Relaxed structures: R-3m PtCoO2(01-12) on Im-3 IrAs3(110)

6 cells of PtCoO2(01-12) on 2 of IrAs3(110), with [2-1-10] along [001]; the film is strained by +0.5% and −2.5% in the plane and +1.1% along its normal. The learned potential PET-MAD placed the film on the substrate, for up to three pairs of terminations. DFT then relaxed up to 6 Å on each side of the interface, with the rest of the substrate held and the rest of the film rigid, and the same atoms of each slab alone.

The interface (96 As, 30 Co, 32 Ir, 60 O and 30 Pt atoms), relaxed in r2SCAN+rVV10:
248
Lattice="4.9031 6.9341 0 -9.8062 6.9341 0 0 0 50.4" pbc="T T F"
Ir -6.118 7.034 7.658
Ir 1.237 7.034 7.658
As -3.147 3.751 8.237
As -7.35 8.952 8.17
As 0.005 8.952 8.17
As -5.599 10.685 8.237
As -7.265 5.174 8.49
As 0.09 5.174 8.49
As -1.155 2.348 9.488
As -3.607 9.282 9.488
As -4.828 7.156 9.554
As 2.527 7.156 9.554
As -8.753 6.207 10.233
As -1.398 6.207 10.233
Ir 1.21 1.759 10.301
Ir -3.627 5.164 10.326
Ir -1.241 8.693 10.301
Ir -6.079 12.098 10.326
As -5.856 4.181 10.375
As 1.498 4.181 10.375
As -2.538 3.272 11.335
As -6.423 8.202 11.284
As 0.932 8.202 11.284
As -4.99 10.206 11.335
As 0.047 5.165 12.107
As -2.405 12.099 12.107
As 0.03 1.555 12.456
As -3.898 6.378 12.466
As 3.457 6.379 12.466
As -2.422 8.489 12.456
Ir -1.226 3.467 13.346
Ir -6.129 6.934 13.346
Ir 1.226 6.934 13.346
Ir -3.677 10.401 13.346
As -2.486 5.375 14.218
As -8.348 7.486 14.218
As -0.993 7.486 14.218
As -4.938 12.309 14.218
As -2.486 1.758 14.562
As -4.938 8.692 14.562
As 0.035 3.666 15.434
As -5.896 5.679 15.434
As 1.458 5.679 15.434
As -2.417 10.6 15.434
Ir 1.226 1.734 16.348
As -3.91 2.765 16.306
Ir -3.677 5.2 16.348
Ir 3.677 5.201 16.348
Ir -1.226 8.668 16.348
As -6.362 9.699 16.306
As -0.993 0.702 16.391
As -3.445 7.636 16.391
As -1.458 4.722 17.263
As -7.389 6.735 17.263
As -0.035 6.735 17.263
As -3.91 11.656 17.263
As -2.417 1.709 18.134
As -4.869 8.643 18.134
As 0.993 2.915 18.479
As -4.869 5.026 18.479
As 2.486 5.026 18.479
As -1.458 9.849 18.479
Ir -1.226 3.467 19.351
Ir -6.129 6.934 19.351
Ir 1.226 6.934 19.351
Ir -3.677 10.401 19.351
As -3.445 4.019 20.223
As -7.389 8.842 20.223
As -0.035 8.842 20.223
As -5.896 10.953 20.223
As -7.389 5.225 20.567
As -0.035 5.225 20.567
As -0.993 2.212 21.439
As -4.869 7.133 21.439
As 2.486 7.133 21.439
As -3.445 9.146 21.439
As -8.813 6.232 22.311
As -1.458 6.232 22.311
Ir 1.226 1.734 22.353
As -5.896 4.169 22.396
As 1.458 4.169 22.396
Ir -3.677 5.2 22.353
Ir 3.677 5.201 22.353
Ir -1.226 8.668 22.353
As -2.486 3.268 23.268
As -6.362 8.189 23.268
As 0.993 8.189 23.268
As -4.938 10.202 23.268
As -7.32 5.176 24.14
As 0.035 5.176 24.14
As 0.035 1.559 24.484
As -3.91 6.382 24.484
As 3.445 6.382 24.484
As -2.417 8.493 24.484
Ir -1.226 3.467 25.356
Ir -6.129 6.934 25.356
Ir 1.226 6.934 25.356
Ir -3.677 10.401 25.356
As -4.946 12.308 26.202
As -2.505 5.362 26.281
As -8.358 7.472 26.255
As -1.003 7.467 26.256
As -4.931 8.683 26.548
As -2.528 1.791 26.595
As 0.015 3.644 27.434
As 1.434 5.641 27.397
As -2.36 10.581 27.401
As -5.867 5.684 27.466
As -6.377 9.711 28.228
Ir 3.667 5.213 28.317
As -3.966 2.813 28.369
As 3.819 7.643 28.436
As -3.454 7.664 28.408
Ir -1.218 8.643 28.391
Ir -8.58 8.663 28.386
Ir -3.664 5.225 28.49
As -3.875 11.698 29.075
As -1.431 4.542 29.349
As 0.035 6.628 29.262
As -7.32 6.716 29.287
As -5.057 8.551 30.039
As 2.165 8.463 30.097
As 1.383 3.147 30.398
As 2.314 5.345 30.381
As -1.595 9.796 30.605
As -4.816 5.731 30.701
Ir -0.841 2.727 30.86
Ir -3.755 10.372 30.925
O -3.697 3.101 32.112
O -2.042 5.418 32.172
O -8.662 6.58 32.209
O -0.452 7.654 32.167
O -5.362 11.174 32.241
O -7.015 8.829 32.254
Co -2.009 3.639 32.721
Pt -5.259 4.161 32.656
Co 1.23 8.278 32.69
Pt -0.39 0.731 32.788
Pt 2.909 5.365 32.779
Co -0.411 5.948 32.774
Pt -3.597 6.471 32.784
Co -6.984 7.084 32.771
Pt -2 8.71 32.793
Co -5.327 9.385 32.774
Co -3.709 11.78 32.823
Pt 1.255 2.993 32.879
O -1.957 1.839 33.331
O -6.851 5.275 33.3
O 1.343 6.471 33.305
O -5.203 7.574 33.313
O -0.306 4.14 33.368
O -3.574 9.894 33.36
O 0.81 8.546 34.545
O -2.474 3.922 34.606
O -0.817 6.224 34.573
O -7.361 7.37 34.583
O -5.73 9.682 34.596
O -4.093 12.008 34.661
Co -2.381 2.128 35.124
Pt 2.534 3.854 35.135
Co -0.748 4.435 35.143
Co -7.266 5.577 35.136
Co 0.9 6.756 35.116
Pt -2.372 7.304 35.124
Co -5.64 7.885 35.125
Pt -0.722 9.636 35.129
Pt 0.898 1.533 35.17
Pt -4.009 4.988 35.174
Pt 4.162 6.157 35.182
Co -4.008 10.202 35.154
O -0.655 2.637 35.704
O 0.985 4.957 35.689
O -5.555 6.099 35.696
O 2.607 7.264 35.692
O -3.921 8.399 35.693
O -2.278 10.718 35.699
O 0.459 7.047 36.945
O -6.077 8.201 36.949
O -2.81 2.423 36.953
O -1.174 4.737 36.961
O -7.708 5.89 36.952
O -4.443 10.51 36.962
Co -1.087 2.94 37.507
Pt -4.356 3.516 37.506
Co 0.547 5.251 37.507
Pt -2.722 5.828 37.506
Co -5.99 6.407 37.507
Pt -9.259 6.983 37.506
Co 2.182 7.562 37.507
Pt -1.088 8.139 37.506
Co -4.356 8.718 37.507
Pt -7.625 9.295 37.506
Co -2.721 11.029 37.507
Pt -5.991 11.606 37.506
O -1.001 1.145 38.056
O 0.633 3.456 38.056
O -5.904 4.612 38.056
O 2.268 5.767 38.056
O -4.27 6.923 38.056
O -2.635 9.234 38.056
O -1.521 3.247 39.308
O 0.113 5.559 39.308
O -6.424 6.714 39.308
O 1.748 7.87 39.308
O -4.79 9.026 39.308
O -3.155 11.337 39.308
Pt -3.075 4.343 39.835
Pt -1.44 6.654 39.835
Pt -7.978 7.81 39.835
Pt 0.194 8.966 39.835
Pt -6.343 10.121 39.835
Pt -4.709 12.432 39.835
Co -1.443 1.457 39.878
Co 0.192 3.768 39.878
Co -6.346 4.924 39.878
Co 1.826 6.079 39.878
Co -4.711 7.235 39.878
Co -3.077 9.546 39.878
O 0.278 1.973 40.415
O 1.913 4.284 40.415
O -4.625 5.44 40.415
O 3.547 6.596 40.415
O -2.99 7.751 40.415
O -1.356 10.063 40.415
O -1.87 1.76 41.702
O -0.236 4.071 41.702
O -6.773 5.227 41.702
O 1.399 6.383 41.702
O -5.139 7.538 41.702
O -3.504 9.85 41.702
Co -0.09 2.233 42.214
Pt -3.449 2.876 42.163
Co 1.544 4.545 42.214
Pt -1.815 5.187 42.163
Co -4.994 5.7 42.214
Pt -8.352 6.343 42.163
Co 3.178 6.856 42.214
Pt -0.18 7.499 42.163
Co -3.359 8.012 42.214
Pt -6.718 8.654 42.163
Co -1.725 10.323 42.214
Pt -5.083 10.966 42.163
O -0.059 0.477 42.767
O 1.576 2.788 42.767
O -4.962 3.944 42.767
O 3.21 5.099 42.767
O -3.328 6.255 42.767
O -1.693 8.566 42.767

The strained slab of R-3m PtCoO2(01-12) alone (30 Co, 60 O and 30 Pt atoms), relaxed in r2SCAN+rVV10:
120
Lattice="4.9031 6.9341 0 -9.8062 6.9341 0 0 0 24" pbc="T T F"
O -3.292 2.463 6.715
O -1.658 4.774 6.715
O -8.196 5.93 6.715
O -0.024 7.085 6.715
O -6.561 8.241 6.715
O -4.927 10.552 6.715
Co -1.631 3.021 7.273
Pt -4.809 3.534 7.321
Co 0.004 5.332 7.273
Pt -3.174 5.845 7.321
Co -6.534 6.488 7.273
Pt -9.712 7.001 7.32
Co 1.638 7.644 7.273
Pt -1.54 8.157 7.321
Co -4.899 8.799 7.273
Pt -8.077 9.312 7.321
Co -3.265 11.111 7.273
Pt -6.443 11.624 7.321
O -1.487 1.186 7.796
O 0.147 3.497 7.796
O -6.39 4.653 7.796
O 1.782 5.808 7.796
O -4.756 6.964 7.796
O -3.122 9.275 7.796
O -1.985 3.272 9.085
O -0.35 5.583 9.085
O -6.888 6.739 9.085
O 1.284 7.894 9.085
O -5.254 9.05 9.085
O -3.619 11.361 9.085
Co -1.895 1.474 9.616
Co -0.26 3.786 9.616
Pt -3.528 4.363 9.648
Co -6.798 4.941 9.616
Co 1.374 6.097 9.616
Pt -1.894 6.674 9.648
Co -5.163 7.253 9.616
Pt -8.431 7.83 9.648
Pt -0.259 8.986 9.648
Co -3.529 9.564 9.616
Pt -6.797 10.141 9.648
Pt -5.162 12.453 9.648
O -0.173 1.99 10.187
O 1.461 4.302 10.187
O -5.076 5.457 10.187
O 3.096 6.613 10.187
O -3.442 7.769 10.187
O -1.807 10.08 10.187
O -2.329 1.781 11.446
O -0.694 4.093 11.446
O -7.232 5.248 11.446
O 0.94 6.404 11.446
O -5.597 7.56 11.446
O -3.963 9.871 11.446
Co -0.608 2.298 12.001
Pt -3.877 2.875 12
Co 1.027 4.61 12.001
Pt -2.242 5.186 12
Co -5.511 5.766 12.001
Pt -8.78 6.342 12
Co 2.661 6.921 12.001
Pt -0.608 7.498 12
Co -3.876 8.077 12.001
Pt -7.145 8.653 12
Co -2.242 10.388 12.001
Pt -5.511 10.965 12
O -0.521 0.503 12.551
O 1.113 2.815 12.551
O -5.425 3.97 12.551
O 2.747 5.126 12.551
O -3.79 6.282 12.551
O -2.156 8.593 12.551
O -1.042 2.606 13.802
O 0.593 4.917 13.802
O -5.945 6.073 13.802
O 2.227 7.229 13.802
O -4.31 8.384 13.802
O -2.676 10.696 13.802
Pt -2.595 3.701 14.33
Pt -0.961 6.013 14.33
Pt -7.498 7.169 14.33
Pt 0.674 8.324 14.33
Pt -5.864 9.48 14.33
Pt -4.229 11.791 14.33
Co -0.963 0.816 14.373
Co 0.671 3.127 14.373
Co -5.866 4.282 14.373
Co 2.306 5.438 14.373
Co -4.232 6.594 14.373
Co -2.597 8.905 14.373
O 0.758 1.332 14.91
O 2.392 3.643 14.91
O -4.145 4.799 14.91
O 4.027 5.955 14.91
O -2.511 7.11 14.91
O -0.876 9.421 14.91
O -1.39 1.119 16.197
O 0.244 3.43 16.197
O -6.293 4.586 16.197
O 1.878 5.742 16.197
O -4.659 6.897 16.197
O -3.025 9.209 16.197
Co 0.389 1.592 16.709
Pt -2.969 2.235 16.657
Co 2.024 3.903 16.709
Pt -1.335 4.546 16.657
Co -4.514 5.059 16.709
Pt -7.873 5.702 16.657
Co 3.658 6.215 16.709
Pt 0.299 6.857 16.657
Co -2.88 7.37 16.709
Pt -6.238 8.013 16.657
Co -1.245 9.682 16.709
Pt -4.604 10.325 16.657
O -4.482 3.302 17.261
O -2.848 5.614 17.261
O -9.385 6.769 17.261
O -1.214 7.925 17.261
O -7.751 9.081 17.261
O -6.117 11.392 17.261

The interface (96 As, 30 Co, 32 Ir, 60 O and 30 Pt atoms), relaxed in r2SCAN+rVV10:
248
Lattice="4.9031 6.9341 0 -9.8062 6.9341 0 0 0 50.4" pbc="T T F"
As 1.724 3.835 7.742
Ir -3.674 5.108 7.676
As -0.727 10.769 7.742
Ir -6.125 12.042 7.676
As -2.595 3.237 8.5
As -6.649 8.445 8.458
As 0.706 8.445 8.458
As -5.046 10.171 8.5
As -7 4.961 9.339
As 0.355 4.961 9.339
As 0.091 1.532 9.439
As -2.361 8.466 9.439
As -3.924 6.472 9.57
As 3.431 6.472 9.57
Ir -1.178 3.449 10.449
Ir -6.157 6.96 10.434
Ir 1.198 6.96 10.434
Ir -3.63 10.383 10.449
As -2.471 5.376 11.292
As -8.397 7.486 11.271
As -1.043 7.486 11.271
As -4.922 12.31 11.292
As -2.477 1.761 11.647
As -4.929 8.695 11.647
As 0.047 3.671 12.533
As -5.899 5.69 12.521
As 1.456 5.69 12.521
As -2.405 10.605 12.533
Ir 1.226 1.734 13.419
As -3.91 2.765 13.377
Ir -3.677 5.2 13.419
Ir 3.677 5.201 13.419
Ir -1.226 8.668 13.419
As -6.362 9.699 13.377
As -0.993 0.702 13.462
As -3.445 7.636 13.462
As -1.458 4.722 14.334
As -7.389 6.735 14.334
As -0.035 6.735 14.334
As -3.91 11.656 14.334
As -2.417 1.709 15.206
As -4.869 8.643 15.206
As 0.993 2.915 15.55
As -4.869 5.026 15.55
As 2.486 5.026 15.55
As -1.458 9.849 15.55
Ir -1.226 3.467 16.422
Ir -6.129 6.934 16.422
Ir 1.226 6.934 16.422
Ir -3.677 10.401 16.422
As -3.445 4.019 17.294
As -7.389 8.842 17.294
As -0.035 8.842 17.294
As -5.896 10.953 17.294
As -7.389 5.225 17.638
As -0.035 5.225 17.638
As -0.993 2.212 18.51
As -4.869 7.133 18.51
As 2.486 7.133 18.51
As -3.445 9.146 18.51
Ir 1.226 1.734 19.424
Ir -3.677 5.2 19.424
Ir 3.677 5.201 19.424
As -8.813 6.232 19.382
As -1.458 6.232 19.382
Ir -1.226 8.668 19.424
As -5.896 4.169 19.467
As 1.458 4.169 19.467
As -2.486 3.268 20.339
As -6.362 8.189 20.339
As 0.993 8.189 20.339
As -4.938 10.202 20.339
As -7.32 5.176 21.21
As 0.035 5.176 21.21
As 0.035 1.559 21.555
As -3.91 6.382 21.555
As 3.445 6.382 21.555
As -2.417 8.493 21.555
Ir -1.226 3.467 22.427
Ir -6.129 6.934 22.427
Ir 1.226 6.934 22.427
Ir -3.677 10.401 22.427
As -2.486 5.375 23.299
As -8.348 7.486 23.299
As -0.993 7.486 23.299
As -4.938 12.309 23.299
As -2.486 1.758 23.643
As -4.938 8.692 23.643
As 0.035 3.666 24.515
As -5.896 5.679 24.515
As 1.458 5.679 24.515
As -2.417 10.6 24.515
Ir 1.226 1.734 25.429
As -3.91 2.765 25.387
Ir -3.677 5.2 25.429
Ir 3.677 5.201 25.429
Ir -1.226 8.668 25.429
As -6.362 9.699 25.387
As -0.993 0.702 25.472
As -3.445 7.636 25.472
As -1.452 4.712 26.343
As -7.384 6.735 26.317
As -0.059 6.727 26.343
As -3.914 11.632 26.351
As -4.854 8.591 27.222
As 2.464 8.643 27.231
As -4.853 4.988 27.534
As -1.439 9.858 27.529
As 1.018 2.916 27.591
As 2.44 5.04 27.593
Ir -1.184 3.481 28.441
Ir -6.121 6.879 28.367
Ir 1.08 6.956 28.479
Ir -3.678 10.341 28.471
As -3.417 3.946 29.233
As -7.469 8.661 29.333
As -5.94 10.821 29.286
As -0.113 8.994 29.36
As -2.902 12.415 29.49
As -0.275 5.349 29.807
As -0.876 2.112 30.445
As -2.877 6.434 30.507
As 2.257 7.375 30.508
As -3.466 8.858 30.579
As -5.465 5.922 30.671
Ir -8.937 7.358 30.696
Ir -1.717 10.54 30.671
As 3.933 5.771 30.827
O -3.325 2.502 32.164
O -1.67 4.709 32.175
O -0.078 7.128 32.152
O -6.414 8.372 32.162
O -4.816 10.665 32.205
O -8.08 6.111 32.301
Co 0.009 5.32 32.62
Co -1.564 2.95 32.666
Co -6.332 6.6 32.716
Co 1.625 7.636 32.675
Co -4.72 8.902 32.684
Co -3.102 11.209 32.737
Pt -4.819 3.596 32.831
Pt -7.983 9.361 32.835
Pt -3.12 5.857 32.864
Pt -1.516 8.249 32.851
Pt -6.423 11.642 32.877
Pt -9.681 7.045 33.101
O 0.172 3.502 33.269
O 1.752 5.828 33.28
O -4.639 7.087 33.341
O -1.524 1.181 33.359
O -6.319 4.792 33.378
O -3.038 9.426 33.376
O -0.359 5.625 34.529
O -1.999 3.322 34.555
O -6.858 6.862 34.633
O 1.252 7.951 34.594
O -5.224 9.151 34.577
O -3.61 11.473 34.632
Co -1.935 1.539 35.132
Co -0.276 3.842 35.09
Co 1.343 6.153 35.103
Co -5.135 7.362 35.134
Co -3.515 9.677 35.147
Pt -3.522 4.427 35.151
Co -6.786 5.061 35.155
Pt -1.874 6.736 35.152
Pt -8.402 7.934 35.232
Pt -0.26 9.059 35.191
Pt -6.786 10.217 35.161
Pt -5.17 12.508 35.25
O -0.194 2.066 35.709
O 1.443 4.364 35.693
O -5.059 5.557 35.708
O 3.061 6.676 35.718
O -3.414 7.865 35.708
O -1.8 10.187 35.718
O -0.701 4.171 36.945
O -2.336 1.861 36.965
O -7.234 5.332 36.975
O 0.931 6.478 36.951
O -5.598 7.642 36.96
O -3.968 9.951 36.97
Co -0.612 2.377 37.517
Pt -3.881 2.954 37.516
Co 1.022 4.689 37.517
Pt -2.247 5.266 37.516
Co -5.515 5.845 37.517
Pt -8.784 6.421 37.516
Co 2.656 7 37.517
Pt -0.613 7.577 37.516
Co -3.881 8.156 37.517
Pt -7.15 8.732 37.516
Co -2.247 10.467 37.517
Pt -5.516 11.044 37.516
O -0.526 0.583 38.066
O 1.108 2.894 38.066
O -5.429 4.05 38.066
O 2.743 5.205 38.066
O -3.795 6.361 38.066
O -2.16 8.672 38.066
O -1.046 2.685 39.317
O 0.588 4.997 39.317
O -5.949 6.152 39.317
O 2.223 7.308 39.317
O -4.315 8.463 39.317
O -2.681 10.775 39.317
Pt -2.6 3.781 39.845
Pt -0.965 6.092 39.845
Pt -7.503 7.248 39.845
Pt 0.669 8.403 39.845
Pt -5.869 9.559 39.845
Pt -4.234 11.87 39.845
Co -0.968 0.895 39.888
Co 0.667 3.206 39.888
Co -5.871 4.362 39.888
Co 2.301 5.517 39.888
Co -4.237 6.673 39.888
Co -2.602 8.984 39.888
O 0.753 1.411 40.425
O 2.388 3.722 40.425
O -4.15 4.878 40.425
O 4.022 6.034 40.425
O -2.515 7.189 40.425
O -0.881 9.501 40.425
O -1.395 1.198 41.712
O 0.239 3.509 41.712
O -6.298 4.665 41.712
O 1.874 5.821 41.712
O -4.664 6.976 41.712
O -3.029 9.288 41.712
Co 0.384 1.671 42.224
Pt -2.974 2.314 42.172
Co 2.019 3.983 42.224
Pt -1.34 4.625 42.172
Co -4.519 5.138 42.224
Pt -7.877 5.781 42.172
Co 3.653 6.294 42.224
Pt 0.295 6.937 42.172
Co -2.884 7.45 42.224
Pt -6.243 8.092 42.172
Co -1.25 9.761 42.224
Pt -4.608 10.404 42.172
O -4.487 3.381 42.776
O -2.853 5.693 42.776
O -9.39 6.849 42.776
O -1.218 8.004 42.776
O -7.756 9.16 42.776
O -6.121 11.471 42.776
